Relaxed crystal structures

CaIn3Ge4 (Im-3m), relaxed in r2SCAN:
{"group": "Im-3m", "cell": {"a": 7.098}, "sites": [["Ca", "2a", 0, 0, 0], ["In", "6b", 0, 0.5, 0.5], ["Ge", "8c", 0.25, 0.25, 0.25]]}

CaIn3Ge4 (P-3m1), relaxed in r2SCAN:
{"group": "P-3m1", "cell": {"a": 3.961, "c": 15.286}, "sites": [["Ca", "1a", 0, 0, 0], ["Ge", "2d", "1/3", "2/3", 0.1323], ["Ge", "2d", "2/3", "1/3", 0.195], ["In", "2d", "2/3", "1/3", 0.3703], ["In", "1b", 0, 0, 0.5]]}

CaIn3Ge4 (P2/c), relaxed in r2SCAN:
{"group": "P2/c", "cell": {"a": 72.04, "b": 3.993, "c": 6.894, "beta": 93.46}, "sites": [["Ca", "2e", 0, 0.25, 0.25], ["Ca", "4g", 0.069, 0.2501, 0.2945], ["Ca", "4g", 0.1419, 0.2488, 0.6742], ["Ge", "4g", 0.0274, 0.25, 0.601], ["Ge", "4g", 0.0417, 0.25, 0.9436], ["Ge", "4g", 0.0976, 0.2498, 0.6462], ["Ge", "4g", 0.1128, 0.2503, 0.3222], ["Ge", "4g", 0.1693, 0.2521, 1.0252], ["Ge", "4g", 0.1825, 0.2476, 0.3671], ["Ge", "4g", 0.2168, 0.2443, 0.3888], ["Ge", "4g", 0.2281, 0.2572, 0.7295], ["Ge", "4g", 0.2624, 0.2592, 0.7521], ["Ge", "4g", 0.2743, 0.2374, 1.0926], ["In", "4g", 0.3106, 0.0509, 1.109], ["In", "4g", 0.3352, 0.5007, 0.3745], ["In", "4g", 0.3677, 0.0003, 0.8882], ["In", "4g", 0.3933, 0.4961, 0.1549], ["In", "4g", 0.4202, -0.0005, 0.9245], ["In", "4g", 0.4467, 0.4993, 0.1973], ["In", "4g", 0.4736, -0.0005, 0.973], ["In", "2f", 0.5, 0.4968, 0.25]]}

CaIn3Ge4 (P-3m1), relaxed in r2SCAN:
{"group": "P-3m1", "cell": {"a": 4.286, "c": 126.258}, "sites": [["Ca", "2d", "1/3", "2/3", 0.1465], ["Ca", "2d", "1/3", "2/3", 0.206], ["Ca", "2d", "1/3", "2/3", 0.2656], ["Ca", "2d", "1/3", "2/3", 0.3253], ["Ca", "2d", "1/3", "2/3", 0.3852], ["Ge", "2d", "1/3", "2/3", 0.003], ["Ge", "2d", "1/3", "2/3", 0.0228], ["Ge", "2d", "2/3", "1/3", 0.0287], ["Ge", "2d", "2/3", "1/3", 0.0483], ["Ge", "2c", 0, 0, 0.0541], ["Ge", "2c", 0, 0, 0.0736], ["Ge", "2d", "1/3", "2/3", 0.0795], ["Ge", "2d", "1/3", "2/3", 0.0994], ["Ge", "2c", 0, 0, 0.1051], ["Ge", "2c", 0, 0, 0.1247], ["Ge", "2d", "2/3", "1/3", 0.1318], ["Ge", "2c", 0, 0, 0.1609], ["Ge", "2d", "2/3", "1/3", 0.192], ["Ge", "2c", 0, 0, 0.2203], ["Ge", "2d", "2/3", "1/3", 0.2514], ["Ge", "2c", 0, 0, 0.2798], ["Ge", "2d", "2/3", "1/3", 0.3109], ["Ge", "2c", 0, 0, 0.3393], ["Ge", "2d", "2/3", "1/3", 0.3705], ["Ge", "2c", 0, 0, 0.3991], ["In", "2d", "2/3", "1/3", 0.1682], ["In", "2c", 0, 0, 0.1844], ["In", "2d", "2/3", "1/3", 0.2278], ["In", "2c", 0, 0, 0.2439], ["In", "2d", "2/3", "1/3", 0.2873], ["In", "2c", 0, 0, 0.3035], ["In", "2d", "2/3", "1/3", 0.347], ["In", "2c", 0, 0, 0.3631], ["In", "2d", "2/3", "1/3", 0.4072], ["In", "2d", "1/3", "2/3", 0.4227], ["In", "2c", 0, 0, 0.4379], ["In", "2d", "2/3", "1/3", 0.4517], ["In", "2d", "1/3", "2/3", 0.4653], ["In", "2c", 0, 0, 0.4795], ["In", "2d", "2/3", "1/3", 0.4932]]}

CaIn3Ge4 (I-4m2), relaxed in r2SCAN:
{"group": "I-4m2", "cell": {"a": 4.277, "c": 23.923}, "sites": [["Ca", "2c", 0, 0.5, 0.25], ["In", "2a", 0, 0, 0], ["In", "4e", 0, 0, 0.3704], ["Ge", "4f", 0, 0.5, 0.0659], ["Ge", "4f", 0, 0.5, 0.7996]]}

CaIn3Ge4 (P2/c), relaxed in r2SCAN:
{"group": "P2/c", "cell": {"a": 70.194, "b": 4.053, "c": 6.955, "beta": 91.2}, "sites": [["Ca", "2e", 0, 0.25, 0.25], ["Ca", "4g", 0.0697, 0.2501, 0.2677], ["Ca", "4g", 0.2838, 0.3018, -0.0244], ["Ge", "4g", 0.0278, 0.25, 0.5904], ["Ge", "4g", 0.0422, 0.25, 0.9276], ["Ge", "4g", 0.0997, 0.2498, 0.6082], ["Ge", "4g", 0.1137, 0.2503, 0.2771], ["Ge", "4g", 0.1486, 0.2507, 0.2839], ["Ge", "4g", 0.16, 0.249, -0.0479], ["Ge", "4g", 0.1951, 0.2482, -0.0404], ["Ge", "4g", 0.2066, 0.2525, 0.6278], ["Ge", "4g", 0.2417, 0.2606, 0.634], ["Ge", "4g", 0.2551, 0.2352, 0.3029], ["In", "4g", 0.3176, 0.021, 0.714], ["In", "4g", 0.3396, 0.5035, 0.468], ["In", "4g", 0.3648, 0.0026, 0.7221], ["In", "4g", 0.3888, 0.5016, 0.4766], ["In", "4g", 0.4224, 0.0001, 0.9879], ["In", "4g", 0.4475, 0.4994, 0.7424], ["In", "4g", 0.4738, 0.0008, 0.9967], ["In", "2f", 0.5, 0.5003, 0.75]]}

CaGe8 (P63mc), relaxed in r2SCAN:
{"group": "P6_3mc", "cell": {"a": 3.995, "c": 30.119}, "sites": [["Ca", "2b", "1/3", "2/3", 0], ["Ge", "2a", 0, 0, 0.0703], ["Ge", "2b", "1/3", "2/3", 0.103], ["Ge", "2b", "1/3", "2/3", 0.1842], ["Ge", "2b", "2/3", "1/3", 0.2114], ["Ge", "2b", "2/3", "1/3", 0.2931], ["Ge", "2a", 0, 0, 0.3202], ["Ge", "2a", 0, 0, 0.4019], ["Ge", "2b", "1/3", "2/3", 0.4333]]}

CaIn3Ge4 (Pc), relaxed in r2SCAN:
{"group": "Pc", "cell": {"a": 71.937, "b": 3.995, "c": 6.891, "beta": 89.85}, "sites": [["Ge", "2a", 0, 0.2366, 0], ["Ge", "2a", 0.0134, 0.2632, 0.3325], ["Ca", "2a", 0.0404, 0.2409, 0.6656], ["Ge", "2a", 0.0697, 0.2518, -0.0016], ["Ge", "2a", 0.0848, 0.2488, 0.6643], ["Ca", "2a", 0.1133, 0.2506, -0.0028], ["Ge", "2a", 0.1408, 0.2498, 0.3301], ["Ge", "2a", 0.1551, 0.2502, 0.6633], ["Ca", "2a", 0.1821, 0.2499, -0.0038], ["Ge", "2a", 0.2109, 0.25, 0.329], ["Ge", "2a", 0.2261, 0.25, -0.0051], ["Ca", "2a", 0.2549, 0.25, 0.3278], ["Ge", "2a", 0.2819, 0.25, 0.6608], ["Ge", "2a", 0.2962, 0.25, -0.006], ["Ca", "2a", 0.3236, 0.2499, 0.327], ["Ge", "2a", 0.3527, 0.2503, 0.6599], ["Ge", "2a", 0.3665, 0.2497, 0.3258], ["Ge", "2a", 0.4005, 0.2494, 0.3247], ["Ge", "2a", 0.4119, 0.2508, -0.0094], ["Ge", "2a", 0.4461, 0.2519, -0.0104], ["Ge", "2a", 0.4576, 0.2476, 0.6555], ["Ge", "2a", 0.4918, 0.2444, 0.6546], ["Ge", "2a", 0.5033, 0.2572, 0.3205], ["Ge", "2a", 0.5375, 0.2591, 0.3189], ["Ge", "2a", 0.5494, 0.2373, -0.0146], ["In", "2a", 0.5856, 0.0507, -0.0097], ["In", "2a", 0.6102, 0.4973, 0.2418], ["In", "2a", 0.6427, -0.0014, 0.2366], ["In", "2a", 0.6683, 0.4955, -0.0131], ["In", "2a", 0.6951, 0.0007, 0.2389], ["In", "2a", 0.7216, 0.5002, -0.0074], ["In", "2a", 0.7485, -0.0008, 0.2478], ["In", "2a", 0.7749, 0.497, 0.0033], ["In", "2a", 0.8013, -0.0009, 0.2581], ["In", "2a", 0.8281, 0.5006, 0.0108], ["In", "2a", 0.8545, -0.0002, 0.2628], ["In", "2a", 0.8814, 0.4963, 0.0142], ["In", "2a", 0.9069, 0.0002, 0.2648], ["In", "2a", 0.9394, 0.4992, 0.2567], ["In", "2a", 0.9636, 0.0315, 0.0043]]}

CaIn3Ge4 (P3), relaxed in r2SCAN:
{"group": "P3", "cell": {"a": 6.908, "c": 43.607}, "sites": [["Ge", "3d", 0.3337, 0.0019, 0], ["Ge", "3d", 0.6668, -0.0006, 0.0218], ["Ca", "1a", 0, 0, 0.0669], ["Ca", "1b", "1/3", "2/3", 0.0665], ["Ca", "1c", "2/3", "1/3", 0.0667], ["Ge", "3d", 0.3336, -0.0001, 0.1147], ["Ge", "1a", 0, 0, 0.1398], ["Ge", "1b", "1/3", "2/3", 0.1398], ["Ge", "1c", "2/3", "1/3", 0.1398], ["Ca", "3d", 0.3333, -0.0001, 0.187], ["Ge", "3d", 0.6667, 0, 0.232], ["Ge", "1a", 0, 0, 0.2556], ["Ge", "1b", "1/3", "2/3", 0.2556], ["Ge", "1c", "2/3", "1/3", 0.2556], ["Ca", "3d", 0.3334, 0, 0.3007], ["Ge", "3d", 0.6658, -0.0003, 0.3488], ["Ge", "3d", 0.3324, 0.0005, 0.3715], ["Ge", "3d", 0.3319, 0.0008, 0.4277], ["Ge", "1a", 0, 0, 0.4477], ["Ge", "1b", "1/3", "2/3", 0.4454], ["Ge", "1c", "2/3", "1/3", 0.4462], ["Ge", "1a", 0, 0, 0.5049], ["Ge", "1b", "1/3", "2/3", 0.5014], ["Ge", "1c", "2/3", "1/3", 0.5026], ["Ge", "3d", 0.6608, -0.0014, 0.5222], ["In", "3d", 0.5753, -0.0479, 0.5826], ["In", "1b", "1/3", "2/3", 0.6584], ["In", "3d", 0.762, 0.723, 0.6247], ["In", "1c", "2/3", "1/3", 0.6666], ["In", "3d", 0.2366, 0.2739, 0.6993], ["In", "1a", 0, 0, 0.7777], ["In", "3d", 0.4292, 0.0551, 0.7449], ["In", "1b", "1/3", "2/3", 0.7865], ["In", "3d", 0.9031, 0.6086, 0.82], ["In", "1c", "2/3", "1/3", 0.8996], ["In", "3d", 0.0971, 0.3826, 0.8657], ["In", "1a", 0, 0, 0.9114], ["In", "3d", 0.3633, -0.0639, 0.9391]]}

CaIn3Ge4 (P3m1), relaxed in r2SCAN:
{"group": "P3m1", "cell": {"a": 3.965, "c": 147.34}, "sites": [["Ca", "1c", "2/3", "1/3", 0.0202], ["Ca", "1a", 0, 0, 0.0558], ["Ca", "1a", 0, 0, 0.0896], ["Ca", "1b", "1/3", "2/3", 0.1252], ["Ca", "1b", "1/3", "2/3", 0.1588], ["Ca", "1c", "2/3", "1/3", 0.1943], ["Ca", "1c", "2/3", "1/3", 0.228], ["Ca", "1a", 0, 0, 0.2635], ["Ca", "1a", 0, 0, 0.2972], ["Ca", "1b", "1/3", "2/3", 0.3328], ["Ge", "1a", 0, 0, 0.0004], ["Ge", "1b", "1/3", "2/3", 0.0069], ["Ge", "1a", 0, 0, 0.0345], ["Ge", "1c", "2/3", "1/3", 0.0419], ["Ge", "1b", "1/3", "2/3", 0.0694], ["Ge", "1c", "2/3", "1/3", 0.0764], ["Ge", "1b", "1/3", "2/3", 0.1037], ["Ge", "1a", 0, 0, 0.1111], ["Ge", "1c", "2/3", "1/3", 0.1385], ["Ge", "1a", 0, 0, 0.1455], ["Ge", "1c", "2/3", "1/3", 0.1729], ["Ge", "1b", "1/3", "2/3", 0.1803], ["Ge", "1a", 0, 0, 0.2077], ["Ge", "1b", "1/3", "2/3", 0.2147], ["Ge", "1a", 0, 0, 0.2421], ["Ge", "1c", "2/3", "1/3", 0.2495], ["Ge", "1b", "1/3", "2/3", 0.2769], ["Ge", "1c", "2/3", "1/3", 0.2838], ["Ge", "1b", "1/3", "2/3", 0.3112], ["Ge", "1a", 0, 0, 0.3187], ["Ge", "1c", "2/3", "1/3", 0.3464], ["Ge", "1a", 0, 0, 0.3529], ["Ge", "1a", 0, 0, 0.3696], ["Ge", "1b", "1/3", "2/3", 0.3752], ["Ge", "1b", "1/3", "2/3", 0.3919], ["Ge", "1c", "2/3", "1/3", 0.3976], ["Ge", "1c", "2/3", "1/3", 0.4142], ["Ge", "1a", 0, 0, 0.4199], ["Ge", "1a", 0, 0, 0.4366], ["Ge", "1b", "1/3", "2/3", 0.4422], ["Ge", "1b", "1/3", "2/3", 0.4589], ["Ge", "1c", "2/3", "1/3", 0.4646], ["Ge", "1c", "2/3", "1/3", 0.4812], ["Ge", "1a", 0, 0, 0.4869], ["Ge", "1a", 0, 0, 0.5036], ["Ge", "1b", "1/3", "2/3", 0.5092], ["Ge", "1b", "1/3", "2/3", 0.5259], ["Ge", "1c", "2/3", "1/3", 0.5316], ["Ge", "1c", "2/3", "1/3", 0.5484], ["Ge", "1b", "1/3", "2/3", 0.5542], ["In", "1b", "1/3", "2/3", 0.5722], ["In", "1c", "2/3", "1/3", 0.5855], ["In", "1a", 0, 0, 0.5998], ["In", "1b", "1/3", "2/3", 0.614], ["In", "1c", "2/3", "1/3", 0.6281], ["In", "1a", 0, 0, 0.6425], ["In", "1b", "1/3", "2/3", 0.6566], ["In", "1c", "2/3", "1/3", 0.6707], ["In", "1a", 0, 0, 0.6849], ["In", "1b", "1/3", "2/3", 0.699], ["In", "1c", "2/3", "1/3", 0.7132], ["In", "1a", 0, 0, 0.7274], ["In", "1b", "1/3", "2/3", 0.7416], ["In", "1c", "2/3", "1/3", 0.7558], ["In", "1a", 0, 0, 0.77], ["In", "1b", "1/3", "2/3", 0.7841], ["In", "1c", "2/3", "1/3", 0.7983], ["In", "1a", 0, 0, 0.8125], ["In", "1b", "1/3", "2/3", 0.8267], ["In", "1c", "2/3", "1/3", 0.8409], ["In", "1a", 0, 0, 0.8551], ["In", "1b", "1/3", "2/3", 0.8692], ["In", "1c", "2/3", "1/3", 0.8834], ["In", "1a", 0, 0, 0.8975], ["In", "1b", "1/3", "2/3", 0.9117], ["In", "1c", "2/3", "1/3", 0.926], ["In", "1a", 0, 0, 0.9401], ["In", "1b", "1/3", "2/3", 0.9544], ["In", "1c", "2/3", "1/3", 0.9686], ["In", "1a", 0, 0, 0.9822]]}

CaIn3Ge4 (P3m1), relaxed in r2SCAN:
{"group": "P3m1", "cell": {"a": 3.984, "c": 145.576}, "sites": [["Ca", "1c", "2/3", "1/3", 0.0202], ["Ca", "1a", 0, 0, 0.0564], ["Ca", "1a", 0, 0, 0.0904], ["Ca", "1b", "1/3", "2/3", 0.1263], ["Ca", "1b", "1/3", "2/3", 0.1602], ["Ca", "1c", "2/3", "1/3", 0.1961], ["Ca", "1c", "2/3", "1/3", 0.23], ["Ca", "1a", 0, 0, 0.2659], ["Ca", "1a", 0, 0, 0.2998], ["Ca", "1b", "1/3", "2/3", 0.3358], ["Ge", "1b", "1/3", "2/3", 0.007], ["Ge", "1a", 0, 0, 0.0348], ["Ge", "1c", "2/3", "1/3", 0.0423], ["Ge", "1b", "1/3", "2/3", 0.07], ["Ge", "1c", "2/3", "1/3", 0.0771], ["Ge", "1b", "1/3", "2/3", 0.1046], ["Ge", "1a", 0, 0, 0.1122], ["Ge", "1c", "2/3", "1/3", 0.1398], ["Ge", "1a", 0, 0, 0.1468], ["Ge", "1c", "2/3", "1/3", 0.1744], ["Ge", "1b", "1/3", "2/3", 0.182], ["Ge", "1a", 0, 0, 0.2096], ["Ge", "1b", "1/3", "2/3", 0.2166], ["Ge", "1a", 0, 0, 0.2442], ["Ge", "1c", "2/3", "1/3", 0.2517], ["Ge", "1b", "1/3", "2/3", 0.2793], ["Ge", "1c", "2/3", "1/3", 0.2864], ["Ge", "1b", "1/3", "2/3", 0.314], ["Ge", "1a", 0, 0, 0.3215], ["Ge", "1c", "2/3", "1/3", 0.3495], ["Ge", "1a", 0, 0, 0.356], ["Ge", "1a", 0, 0, 0.3729], ["Ge", "1b", "1/3", "2/3", 0.3786], ["Ge", "1b", "1/3", "2/3", 0.3955], ["Ge", "1c", "2/3", "1/3", 0.4012], ["Ge", "1c", "2/3", "1/3", 0.418], ["Ge", "1a", 0, 0, 0.4237], ["Ge", "1a", 0, 0, 0.4406], ["Ge", "1b", "1/3", "2/3", 0.4463], ["Ge", "1b", "1/3", "2/3", 0.4632], ["Ge", "1c", "2/3", "1/3", 0.4689], ["Ge", "1c", "2/3", "1/3", 0.4857], ["Ge", "1a", 0, 0, 0.4914], ["Ge", "1a", 0, 0, 0.5083], ["Ge", "1b", "1/3", "2/3", 0.514], ["Ge", "1b", "1/3", "2/3", 0.5309], ["Ge", "1c", "2/3", "1/3", 0.5366], ["Ge", "1c", "2/3", "1/3", 0.5534], ["Ge", "1a", 0, 0, 0.5593], ["Ge", "1a", 0, 0, 0.576], ["In", "1b", "1/3", "2/3", 0.5857], ["In", "1c", "2/3", "1/3", 0.6003], ["In", "1a", 0, 0, 0.6147], ["In", "1b", "1/3", "2/3", 0.6288], ["In", "1c", "2/3", "1/3", 0.643], ["In", "1a", 0, 0, 0.6573], ["In", "1b", "1/3", "2/3", 0.6714], ["In", "1c", "2/3", "1/3", 0.6855], ["In", "1a", 0, 0, 0.6996], ["In", "1b", "1/3", "2/3", 0.7139], ["In", "1c", "2/3", "1/3", 0.728], ["In", "1a", 0, 0, 0.7421], ["In", "1b", "1/3", "2/3", 0.7563], ["In", "1c", "2/3", "1/3", 0.7705], ["In", "1a", 0, 0, 0.7847], ["In", "1b", "1/3", "2/3", 0.7989], ["In", "1c", "2/3", "1/3", 0.8129], ["In", "1a", 0, 0, 0.8271], ["In", "1b", "1/3", "2/3", 0.8413], ["In", "1c", "2/3", "1/3", 0.8554], ["In", "1a", 0, 0, 0.8695], ["In", "1b", "1/3", "2/3", 0.8838], ["In", "1c", "2/3", "1/3", 0.8979], ["In", "1a", 0, 0, 0.9121], ["In", "1b", "1/3", "2/3", 0.9262], ["In", "1c", "2/3", "1/3", 0.9404], ["In", "1a", 0, 0, 0.9547], ["In", "1b", "1/3", "2/3", 0.9687], ["In", "1c", "2/3", "1/3", 0.9831], ["In", "1a", 0, 0, 0.9977]]}

CaIn3Ge4 (P21/m), relaxed in r2SCAN:
{"group": "P2_1/m", "cell": {"a": 7.31, "b": 4.128, "c": 14.031, "beta": 100.37}, "sites": [["Ca", "2e", -0.0077, 0.25, 0.2931], ["In", "2e", 0.2705, 0.25, 0.0746], ["In", "2e", 0.549, 0.25, 0.3475], ["In", "2e", 0.8546, 0.25, 0.5056], ["Ge", "2e", 0.2146, 0.25, 0.8829], ["Ge", "2e", 0.6227, 0.25, 0.1639], ["Ge", "2e", 0.6919, 0.25, 0.6642], ["Ge", "2e", 0.8662, 0.25, 0.8378]]}
